Relaxed structures from a DFT study of a Ge dangling bond (backed by three Ge) near the interface of Al2O3 on Ge(001)

They can include metastable forms and reference structures, such as a clean host or a free molecule. Learned potentials proposed many of the starting structures, and made any amorphous part.

A reaction's end (Al52Ge96H5O90, charge +1), relaxed in r2SCAN:
243
Lattice="11.3521 0 0 0 11.3521 0 0.9681 0.4424 29.8057" pbc="T T T"
O 8.522 8.768 0.079
Ge 4.978 10.553 0.425
Ge 2.075 1.971 0.525
Ge 4.397 4.261 0.476
Ge 7.373 1.389 0.826
Ge 10.633 4.927 0.777
Ge 1.108 6.584 0.821
Ge 7.465 7.463 0.827
Ge 9.896 9.701 0.86
Ge 3.35 0.332 1.903
Ge 0.329 3.06 1.934
Ge 5.937 2.998 1.98
Ge 3.095 5.764 1.968
Ge 5.832 8.808 1.976
Ge 8.856 5.889 2.116
Ge 0.253 8.495 2.09
Ge 8.836 0.071 2.193
Ge 1.762 10.145 3.238
Ge 10.306 1.594 3.406
Ge 7.363 4.444 3.401
Ge 4.48 7.275 3.35
Ge 4.627 1.594 3.529
Ge 1.78 4.333 3.481
Ge 7.34 10.027 3.531
Ge 10.201 7.255 3.64
Ge 0.371 0.155 4.793
Ge 8.813 2.996 4.806
Ge 5.942 5.879 4.802
Ge 3.091 8.702 4.777
Ge 5.998 0.146 4.924
Ge 3.167 2.966 4.926
Ge 0.328 5.769 4.885
Ge 8.778 8.677 4.976
Ge 1.739 1.54 6.304
Ge 7.427 1.583 6.29
Ge 4.571 4.445 6.272
Ge 10.231 4.383 6.271
Ge 7.355 7.228 6.315
Ge 1.709 7.264 6.254
Ge 4.529 10.069 6.255
Ge 10.259 10.128 6.265
Ge 3.151 0.12 7.704
Ge 8.849 0.174 7.706
Ge 0.288 2.971 7.688
Ge 5.987 3.009 7.683
Ge 8.815 5.806 7.685
Ge 3.139 5.851 7.677
Ge 0.282 8.665 7.679
Ge 5.943 8.672 7.694
Ge 4.571 1.564 9.108
Ge 10.247 1.579 9.137
Ge 1.713 4.412 9.095
Ge 7.419 4.394 9.107
Ge 10.216 7.238 9.118
Ge 4.543 7.256 9.106
Ge 1.71 10.069 9.089
Ge 7.393 10.09 9.099
Ge 6.015 0.177 10.545
Ge 3.099 2.95 10.513
Ge 8.812 2.979 10.542
Ge 5.995 5.838 10.467
Ge 11.656 5.826 10.542
Ge 3.104 8.655 10.502
Ge 8.789 8.66 10.534
Ge 11.681 11.503 10.503
Ge 4.569 4.405 11.819
Ge 4.517 10.091 11.871
Ge 10.235 10.125 11.885
Ge 1.694 1.532 12.005
Ge 7.443 1.574 12.018
Ge 10.259 4.359 11.952
Ge 7.355 7.225 11.956
Ge 1.705 7.283 11.973
Ge 5.938 3.052 13.306
Ge 3.18 5.787 13.251
Ge 8.833 5.791 13.323
Ge 5.873 8.68 13.302
Ge 11.627 8.775 13.35
Ge 3.146 11.442 13.391
Ge 8.956 11.523 13.415
Ge 11.559 2.874 13.455
Ge 1.809 4.321 14.633
Ge 7.36 10.098 14.601
Ge 4.658 1.5 14.721
Ge 4.476 7.218 14.749
Ge 10.199 7.314 14.682
Ge 7.455 4.334 14.769
Ge 1.645 10.162 14.913
Ge 10.131 1.636 15.146
Ge 11.769 5.886 15.825
Ge 6.454 0.5 15.978
Ge 6.263 6.066 15.979
Ge 8.563 8.582 16.024
Ge 3.113 2.797 16.093
Ge 2.777 8.366 16.148
Ge 7.932 2.483 16.363
Ge 0.571 0.445 16.56
O 7.47 7.244 16.667
O 1.498 7.064 16.821
H 11.043 5.194 16.992
O 1.774 1.911 17.076
O 6.374 3.139 17.368
O 9.108 9.504 17.376
H 5.947 11.533 17.373
O 3.583 9.134 17.459
O 3.583 3.552 17.638
O 5.778 5.851 17.709
O 8.705 2.328 18.044
O 11.714 11.003 18.078
O 6.48 9.156 18.188
Al 5.248 4.226 18.384
Al 6.603 7.348 18.533
Al 1.844 3.142 18.56
Al 0.996 6.761 18.583
Al 4.786 9.177 18.678
O 1.683 5.086 18.806
Al 7.046 2.409 18.966
O 11.414 3.055 18.967
Al 8.348 9.37 18.979
O 5.771 1.278 19.219
O 1.276 8.327 19.19
O 10.754 6.21 19.326
O 8.139 7.574 19.385
Al 11.698 9.779 19.373
Al 9.871 2.218 19.515
O 5.061 7.676 19.564
O 6.612 3.95 19.727
O 4.365 4.773 19.818
O 10.063 9.164 19.832
O 4.455 10.391 19.921
Al 11.203 4.577 20.018
O 7.702 10.651 20.042
O 2.491 3.003 20.217
Al 6.019 11.29 20.213
O 8.109 1.878 20.328
Al 2.707 4.919 20.325
Al 9.785 7.434 20.318
O 10.267 0.692 20.539
O 9.766 3.737 20.663
O 1.357 10.695 20.69
Al 5.617 4.422 21.124
O 2.956 6.568 21.078
Al 3.094 10.47 21.078
Al 4.524 7.489 21.249
O 1.058 4.958 21.281
Al 8.557 11.661 21.325
Al 11.619 0.437 21.64
Al 8.399 3.12 21.577
O 5.65 6.119 21.697
O 11.172 7.378 21.72
O 8.775 6.971 21.812
Al 2.722 2.388 21.864
Al 1.398 6.607 21.921
O 3.44 0.647 22.018
O 3.513 8.984 21.998
O 6.252 11.509 21.993
O 4.559 3.297 22.056
O 6.241 8.507 22.109
O 0.961 1.891 22.322
O 7.261 4.202 22.335
Al 7.072 6.973 22.273
O 8.818 1.672 22.553
O 8.498 10.339 22.667
Al 10.038 7.098 23.046
Al 4.897 0.592 23.061
Al 6.756 9.871 23.094
O 11.265 10.883 23.149
O 2.569 3.248 23.501
O 1.728 6.691 23.587
Al 3.855 9.056 23.749
Al 4.294 3.458 23.803
O 7.396 6.429 23.948
O 5.109 10.371 23.88
Al 0.896 2.678 24.038
Al 9.751 10.24 23.955
Al 7.115 4.577 24.088
O 10.382 5.778 24.227
O 10.004 8.45 24.177
O 4.824 1.826 24.31
Al 8.857 1.819 24.259
O 4.44 7.598 24.4
O 10.29 2.865 24.452
O 5.31 4.761 24.527
Al 1.046 10.897 24.543
O 7.37 2.743 24.57
O 2.585 10.003 24.634
Al 12.131 5.918 24.718
O 7.145 9.111 24.83
O 1.317 1.219 25.048
O 9.029 11.561 24.996
O 0.844 4.23 25.193
Al 9.947 4.391 25.384
Al 4.909 6.331 25.434
Al 7.65 7.46 25.363
O 11.225 10.061 25.591
O 8.167 4.692 25.672
Al 10.724 8.248 25.935
Al 5.174 1.462 26.045
O 12.019 6.965 26.145
O 6.574 11.718 26.177
Al 7.294 3.227 26.313
Al 6.413 9.957 26.256
O 9.051 7.626 26.409
Al 3.246 10.127 26.353
O 3.729 0.562 26.451
O 6.352 6.87 26.47
Al 2.135 1.418 26.732
O 2.757 3.083 26.658
O 3.779 5.866 26.722
Al 8.378 11.654 26.721
O 5.65 2.971 26.823
O 8.488 2.126 26.936
Al 0.93 3.823 26.96
O 2.758 8.495 26.964
O 4.88 9.587 26.968
O 10.439 4.014 27.067
O 1.705 10.962 27.229
Al 2.149 6.822 27.269
O 7.912 9.951 27.323
Al 11.278 10.556 27.432
O 11.945 2.141 27.481
Al 10.163 2.221 27.635
Al 3.476 4.333 27.604
O 9.982 11.735 27.586
O 10.714 8.897 27.66
O 1.78 5.074 27.87
Al 8.983 8.656 27.936
Al 6.413 6.813 28.273
Al 3.898 8.606 28.423
H 5.562 10.554 28.844
O 6.309 5.176 28.899
O 8.017 7.452 28.902
O 2.615 1.361 29.004
O 2.558 7.319 28.973
Al 2.154 11.036 28.995
O 5.255 7.764 29.068
H 11.034 5.091 29.198
O 11.782 10.795 29.298
O 9.525 2.662 29.39
H 9.386 3.62 29.376
O 3.976 3.779 29.359
O 3.317 9.912 29.457
O 7.305 0.753 29.705

A reaction's end (Al52Ge96H5O90, charge +1), relaxed in r2SCAN under constraints:
243
Lattice="11.3521 0 0 0 11.3521 0 0.9681 0.4424 29.8057" pbc="T T T"
O 8.525 8.758 0.077
Ge 5.05 10.587 0.407
Ge 2.107 1.944 0.524
Ge 4.416 4.23 0.477
Ge 7.501 1.454 0.678
Ge 1.19 6.654 0.831
Ge 7.451 7.471 0.809
Ge 9.876 9.723 0.862
Ge 10.72 4.927 1.003
Ge 3.388 0.312 1.897
Ge 5.982 2.935 1.921
Ge 0.361 2.95 1.989
Ge 3.133 5.743 1.974
Ge 5.838 8.817 1.981
Ge 8.794 5.88 2.126
Ge 0.233 8.514 2.092
Ge 8.785 0.082 2.179
Ge 1.777 10.137 3.234
Ge 10.278 1.534 3.436
Ge 7.331 4.395 3.395
Ge 4.494 7.273 3.355
Ge 4.653 1.595 3.511
Ge 1.79 4.329 3.489
Ge 7.351 10.015 3.536
Ge 10.211 7.228 3.634
Ge 0.381 0.129 4.805
Ge 8.808 2.979 4.81
Ge 5.947 5.863 4.803
Ge 3.098 8.692 4.778
Ge 5.999 0.133 4.92
Ge 3.183 2.946 4.922
Ge 0.332 5.751 4.897
Ge 8.78 8.653 4.975
Ge 1.746 1.528 6.303
Ge 7.424 1.564 6.293
Ge 4.572 4.433 6.274
Ge 10.227 4.365 6.274
Ge 7.36 7.208 6.318
Ge 1.714 7.255 6.257
Ge 4.533 10.061 6.256
Ge 10.265 10.1 6.268
Ge 8.852 0.155 7.703
Ge 0.291 2.956 7.687
Ge 5.987 2.995 7.685
Ge 3.141 5.838 7.679
Ge 8.817 5.79 7.691
Ge 0.286 8.647 7.687
Ge 5.946 8.66 7.692
Ge 3.154 11.461 7.707
Ge 4.571 1.552 9.112
Ge 10.248 1.563 9.135
Ge 1.713 4.399 9.096
Ge 7.418 4.38 9.11
Ge 4.545 7.245 9.106
Ge 10.217 7.223 9.123
Ge 1.712 10.058 9.092
Ge 7.394 10.076 9.1
Ge 6.016 0.165 10.546
Ge 3.099 2.938 10.515
Ge 8.812 2.963 10.541
Ge 5.995 5.826 10.469
Ge 11.656 5.812 10.545
Ge 3.106 8.644 10.502
Ge 8.789 8.647 10.536
Ge 11.681 11.491 10.505
Ge 4.567 4.395 11.82
Ge 4.516 10.081 11.873
Ge 10.232 10.115 11.887
Ge 1.692 1.522 12.007
Ge 7.442 1.563 12.02
Ge 10.257 4.346 11.953
Ge 7.353 7.214 11.958
Ge 1.704 7.272 11.973
Ge 5.936 3.041 13.307
Ge 3.179 5.778 13.251
Ge 8.831 5.78 13.323
Ge 5.871 8.67 13.303
Ge 11.625 8.765 13.35
Ge 3.145 11.431 13.392
Ge 8.955 11.515 13.418
Ge 11.557 2.863 13.457
Ge 1.806 4.313 14.633
Ge 7.358 10.091 14.601
Ge 4.653 1.491 14.725
Ge 10.195 7.306 14.682
Ge 7.449 4.327 14.77
Ge 4.471 7.211 14.75
Ge 1.639 10.156 14.913
Ge 10.123 1.632 15.15
Ge 11.765 5.877 15.825
Ge 6.452 0.491 15.98
Ge 6.258 6.061 15.979
Ge 8.558 8.576 16.024
Ge 3.107 2.79 16.095
Ge 2.768 8.36 16.148
Ge 7.919 2.481 16.37
Ge 0.564 0.441 16.561
O 7.466 7.238 16.665
O 1.49 7.058 16.82
H 11.039 5.184 16.99
O 1.765 1.909 17.076
O 6.364 3.136 17.367
O 9.099 9.502 17.374
H 5.947 11.528 17.377
O 3.574 9.129 17.458
O 3.575 3.55 17.636
O 5.77 5.848 17.707
O 8.693 2.325 18.049
O 11.706 10.997 18.076
O 6.47 9.152 18.183
Al 5.238 4.225 18.385
Al 6.593 7.346 18.534
Al 1.832 3.143 18.56
Al 0.985 6.756 18.583
Al 4.776 9.175 18.677
O 1.675 5.084 18.803
Al 7.035 2.408 18.971
O 11.401 3.054 18.969
Al 8.338 9.369 18.979
O 5.761 1.276 19.217
O 1.265 8.323 19.188
O 10.742 6.206 19.322
O 8.13 7.573 19.383
Al 11.688 9.775 19.373
Al 9.858 2.217 19.522
O 5.052 7.674 19.563
O 6.6 3.951 19.723
O 4.354 4.772 19.818
O 10.052 9.162 19.828
O 4.444 10.389 19.919
Al 11.189 4.575 20.022
O 7.691 10.65 20.041
O 2.481 3.003 20.214
Al 6.007 11.289 20.213
O 8.095 1.88 20.337
Al 2.697 4.919 20.325
Al 9.773 7.432 20.316
O 10.251 0.691 20.539
O 9.755 3.735 20.67
O 1.345 10.693 20.688
Al 5.609 4.42 21.124
O 2.946 6.569 21.075
Al 3.083 10.468 21.077
Al 4.515 7.489 21.25
O 1.048 4.961 21.279
Al 8.54 11.66 21.332
Al 11.606 0.437 21.638
Al 8.391 3.117 21.591
O 5.638 6.116 21.695
O 11.157 7.379 21.712
O 8.762 6.971 21.81
Al 2.713 2.383 21.859
Al 1.386 6.613 21.915
O 3.43 0.644 22.015
O 3.501 8.983 21.996
O 6.241 11.508 21.992
O 4.556 3.289 22.051
O 6.225 8.503 22.109
O 0.95 1.892 22.312
O 7.247 4.2 22.339
Al 7.059 6.97 22.273
O 8.805 1.667 22.562
O 8.484 10.336 22.668
Al 10.026 7.102 23.043
Al 4.887 0.592 23.061
Al 6.743 9.867 23.096
O 11.25 10.887 23.146
O 2.563 3.244 23.489
O 1.708 6.71 23.581
Al 3.838 9.056 23.749
Al 4.285 3.454 23.797
O 7.378 6.428 23.947
O 5.095 10.37 23.878
Al 0.883 2.687 24.028
Al 9.737 10.246 23.957
Al 7.097 4.574 24.095
O 10.37 5.784 24.225
O 9.993 8.454 24.171
O 4.817 1.826 24.31
Al 8.853 1.826 24.271
O 10.281 2.887 24.433
O 4.416 7.596 24.405
O 5.288 4.762 24.528
Al 1.031 10.907 24.54
O 7.364 2.749 24.582
O 2.571 10.012 24.629
Al 12.119 5.92 24.709
O 7.127 9.11 24.83
O 1.306 1.228 25.041
O 9.017 11.564 24.999
O 0.865 4.235 25.171
Al 9.92 4.4 25.381
Al 4.88 6.325 25.436
Al 7.627 7.456 25.361
O 11.214 10.063 25.585
O 8.145 4.707 25.677
Al 10.71 8.252 25.924
Al 5.167 1.47 26.048
O 12.007 6.969 26.137
O 6.566 11.725 26.181
Al 7.293 3.234 26.334
Al 6.406 9.968 26.254
Al 3.23 10.143 26.345
O 9.034 7.627 26.399
O 3.712 0.578 26.452
O 6.325 6.869 26.467
Al 2.109 1.429 26.732
O 2.738 3.098 26.674
O 3.734 5.868 26.723
Al 8.378 11.669 26.734
O 5.645 2.973 26.828
O 8.491 2.138 26.946
Al 0.911 3.82 26.934
O 10.446 4.049 27.044
O 2.744 8.507 26.963
O 4.867 9.599 26.962
O 1.69 10.968 27.225
Al 2.128 6.835 27.259
O 7.897 9.952 27.323
Al 11.26 10.561 27.426
O 11.925 2.152 27.478
Al 3.433 4.349 27.63
O 9.971 11.729 27.59
Al 10.134 2.252 27.747
O 10.704 8.894 27.65
O 1.721 5.082 27.899
Al 8.972 8.659 27.919
Al 6.398 6.814 28.268
Al 3.908 8.627 28.4
O 6.265 5.18 28.878
O 8.009 7.449 28.892
H 5.564 10.552 28.859
O 2.6 1.357 29.011
H 11.037 5.023 29.025
O 2.561 7.312 28.965
Al 2.141 11.03 28.988
O 5.252 7.78 29.064
O 11.776 10.779 29.297
O 9.642 2.655 29.429
O 3.951 3.784 29.374
H 10.589 4.489 29.413
O 3.303 9.906 29.454
O 7.354 0.764 29.659

A reaction's end (Al52Ge96H5O90, charge +1), relaxed in r2SCAN:
243
Lattice="11.3521 0 0 0 11.3521 0 0.9681 0.4424 29.8057" pbc="T T T"
O 8.509 8.734 0.066
Ge 5.019 10.566 0.424
Ge 2.025 1.97 0.537
Ge 4.381 4.248 0.503
Ge 7.447 1.423 0.757
Ge 10.624 4.904 0.831
Ge 1.095 6.578 0.835
Ge 7.452 7.437 0.831
Ge 9.855 9.688 0.889
Ge 3.339 0.313 1.876
Ge 5.955 2.959 1.947
Ge 0.308 3.039 1.982
Ge 3.077 5.753 1.99
Ge 5.827 8.797 1.982
Ge 8.836 5.871 2.137
Ge 0.225 8.483 2.106
Ge 8.777 0.061 2.216
Ge 1.748 10.134 3.236
Ge 10.279 1.555 3.423
Ge 7.335 4.418 3.399
Ge 4.471 7.266 3.357
Ge 4.612 1.594 3.502
Ge 1.767 4.321 3.505
Ge 7.329 9.996 3.555
Ge 10.183 7.238 3.657
Ge 0.363 0.141 4.804
Ge 8.793 2.979 4.808
Ge 5.932 5.863 4.806
Ge 3.079 8.693 4.778
Ge 5.971 0.134 4.912
Ge 3.164 2.949 4.93
Ge 0.312 5.755 4.901
Ge 8.765 8.657 5
Ge 1.731 1.528 6.309
Ge 7.404 1.566 6.286
Ge 4.561 4.432 6.277
Ge 10.211 4.364 6.277
Ge 7.341 7.207 6.328
Ge 1.696 7.255 6.259
Ge 4.513 10.061 6.257
Ge 10.249 10.114 6.274
Ge 8.833 0.163 7.705
Ge 0.276 2.957 7.69
Ge 5.974 2.995 7.686
Ge 3.127 5.839 7.679
Ge 8.802 5.787 7.694
Ge 0.271 8.653 7.687
Ge 5.929 8.662 7.695
Ge 3.139 11.461 7.711
Ge 4.558 1.553 9.112
Ge 10.233 1.567 9.137
Ge 1.7 4.402 9.097
Ge 7.405 4.378 9.113
Ge 4.529 7.246 9.107
Ge 10.204 7.225 9.121
Ge 1.698 10.058 9.095
Ge 7.38 10.078 9.1
Ge 6.004 0.167 10.547
Ge 3.087 2.94 10.515
Ge 8.801 2.966 10.545
Ge 5.983 5.827 10.467
Ge 11.644 5.816 10.544
Ge 3.092 8.645 10.504
Ge 8.778 8.649 10.534
Ge 11.668 11.493 10.505
Ge 4.557 4.396 11.82
Ge 4.504 10.082 11.871
Ge 10.223 10.115 11.886
Ge 1.681 1.524 12.006
Ge 7.432 1.564 12.019
Ge 10.248 4.349 11.953
Ge 7.343 7.215 11.955
Ge 1.693 7.273 11.974
Ge 5.929 3.044 13.305
Ge 3.169 5.779 13.25
Ge 8.821 5.781 13.321
Ge 5.862 8.671 13.299
Ge 11.618 8.768 13.351
Ge 3.137 11.435 13.39
Ge 8.944 11.513 13.415
Ge 11.548 2.866 13.457
Ge 1.8 4.313 14.633
Ge 7.346 10.091 14.598
Ge 4.649 1.493 14.722
Ge 4.467 7.209 14.746
Ge 10.187 7.305 14.678
Ge 7.447 4.323 14.77
Ge 1.638 10.157 14.912
Ge 10.123 1.622 15.146
Ge 11.759 5.88 15.821
Ge 6.449 0.497 15.977
Ge 6.252 6.056 15.974
Ge 8.553 8.577 16.014
Ge 3.106 2.792 16.093
Ge 2.774 8.363 16.145
Ge 7.938 2.473 16.362
Ge 0.568 0.439 16.559
O 7.454 7.241 16.665
O 1.49 7.062 16.814
H 11.039 5.192 16.993
O 1.768 1.907 17.079
O 6.373 3.13 17.375
O 9.098 9.506 17.362
H 5.942 11.52 17.369
O 3.575 9.12 17.466
O 3.579 3.545 17.64
O 5.769 5.843 17.707
O 8.705 2.322 18.051
O 11.713 11.005 18.083
O 6.476 9.159 18.184
Al 5.247 4.218 18.381
Al 6.601 7.345 18.516
Al 1.844 3.139 18.559
Al 0.99 6.758 18.57
Al 4.783 9.173 18.678
O 1.681 5.085 18.801
Al 7.046 2.407 18.97
O 11.413 3.055 18.97
Al 8.334 9.376 18.962
O 5.761 1.292 19.243
O 1.264 8.32 19.192
O 10.746 6.206 19.314
O 8.137 7.576 19.366
Al 11.694 9.778 19.371
Al 9.873 2.217 19.515
O 5.071 7.673 19.564
O 6.622 3.952 19.731
O 4.365 4.755 19.82
O 10.051 9.174 19.816
O 4.451 10.384 19.925
Al 11.202 4.579 20.017
O 7.695 10.653 20.037
O 2.482 3.007 20.224
Al 6.011 11.291 20.215
O 8.11 1.873 20.336
Al 2.706 4.925 20.317
Al 9.776 7.441 20.284
O 10.272 0.69 20.544
O 9.77 3.734 20.672
O 1.355 10.689 20.698
Al 5.616 4.409 21.12
O 2.968 6.578 21.055
Al 3.092 10.464 21.085
O 1.056 4.982 21.275
Al 4.539 7.492 21.252
Al 8.562 11.657 21.316
Al 11.623 0.435 21.648
Al 8.404 3.11 21.584
O 5.65 6.103 21.699
O 11.18 7.419 21.681
O 8.774 6.981 21.792
Al 2.731 2.384 21.864
Al 1.405 6.644 21.882
O 3.44 0.642 22.025
O 3.512 8.985 22.012
O 6.244 11.492 22
O 4.567 3.278 22.06
O 6.231 8.488 22.104
O 0.968 1.888 22.334
O 7.259 4.181 22.349
Al 7.073 6.957 22.269
O 8.832 1.659 22.56
O 8.494 10.329 22.65
Al 10.051 7.14 22.997
Al 4.895 0.581 23.072
Al 6.747 9.861 23.078
O 11.266 10.89 23.168
O 2.581 3.24 23.51
O 1.746 6.731 23.548
Al 4.304 3.442 23.805
Al 3.84 9.056 23.769
O 7.392 6.408 23.943
Al 9.743 10.233 23.93
O 5.11 10.362 23.892
Al 0.911 2.677 24.042
Al 7.093 4.556 24.096
O 10.417 5.806 24.138
O 10.002 8.455 24.163
O 4.832 1.814 24.327
Al 8.88 1.806 24.267
O 10.294 2.889 24.443
O 4.426 7.595 24.416
O 5.298 4.749 24.543
O 7.391 2.717 24.585
O 2.588 10.038 24.648
Al 1.036 10.911 24.575
Al 0.814 5.936 24.674
O 7.147 9.094 24.807
O 9.055 11.541 24.993
O 1.301 1.239 25.084
O 0.847 4.243 25.165
Al 9.93 4.455 25.228
Al 4.896 6.326 25.446
Al 7.64 7.446 25.353
O 11.247 10.023 25.615
O 8.181 4.68 25.652
Al 10.722 8.226 25.911
Al 5.194 1.453 26.066
O 12.043 6.977 26.099
Al 6.402 9.934 26.233
O 6.595 11.698 26.174
Al 7.358 3.185 26.329
O 9.057 7.57 26.388
Al 3.237 10.182 26.369
O 3.708 0.62 26.497
O 6.345 6.867 26.466
O 2.692 3.137 26.742
O 3.754 5.895 26.735
Al 8.387 11.597 26.703
Al 2.085 1.464 26.791
O 5.722 2.935 26.839
O 8.602 2.104 26.922
Al 0.936 3.917 26.943
O 4.861 9.607 26.937
O 10.477 4.5 26.96
O 2.714 8.563 26.994
O 1.668 11.014 27.244
Al 2.135 6.884 27.278
O 7.903 9.889 27.289
O 11.763 2.289 27.408
H 10.073 5.157 27.533
Al 11.294 10.448 27.455
O 9.957 11.569 27.63
Al 3.426 4.402 27.68
O 10.72 8.798 27.66
Al 10.105 1.97 27.913
O 1.744 5.152 27.896
Al 8.979 8.61 27.936
Al 6.381 6.823 28.277
Al 3.885 8.651 28.44
O 6.192 5.191 28.871
O 8.015 7.4 28.895
H 5.589 10.534 28.859
O 2.451 1.423 28.987
O 2.566 7.354 28.992
Al 2.119 11.062 29.015
O 5.264 7.831 29.055
H 11.025 5.017 29.276
O 11.767 10.728 29.306
O 3.925 3.787 29.387
O 3.324 9.981 29.447
O 9.603 2.555 29.47
O 7.33 0.746 29.69
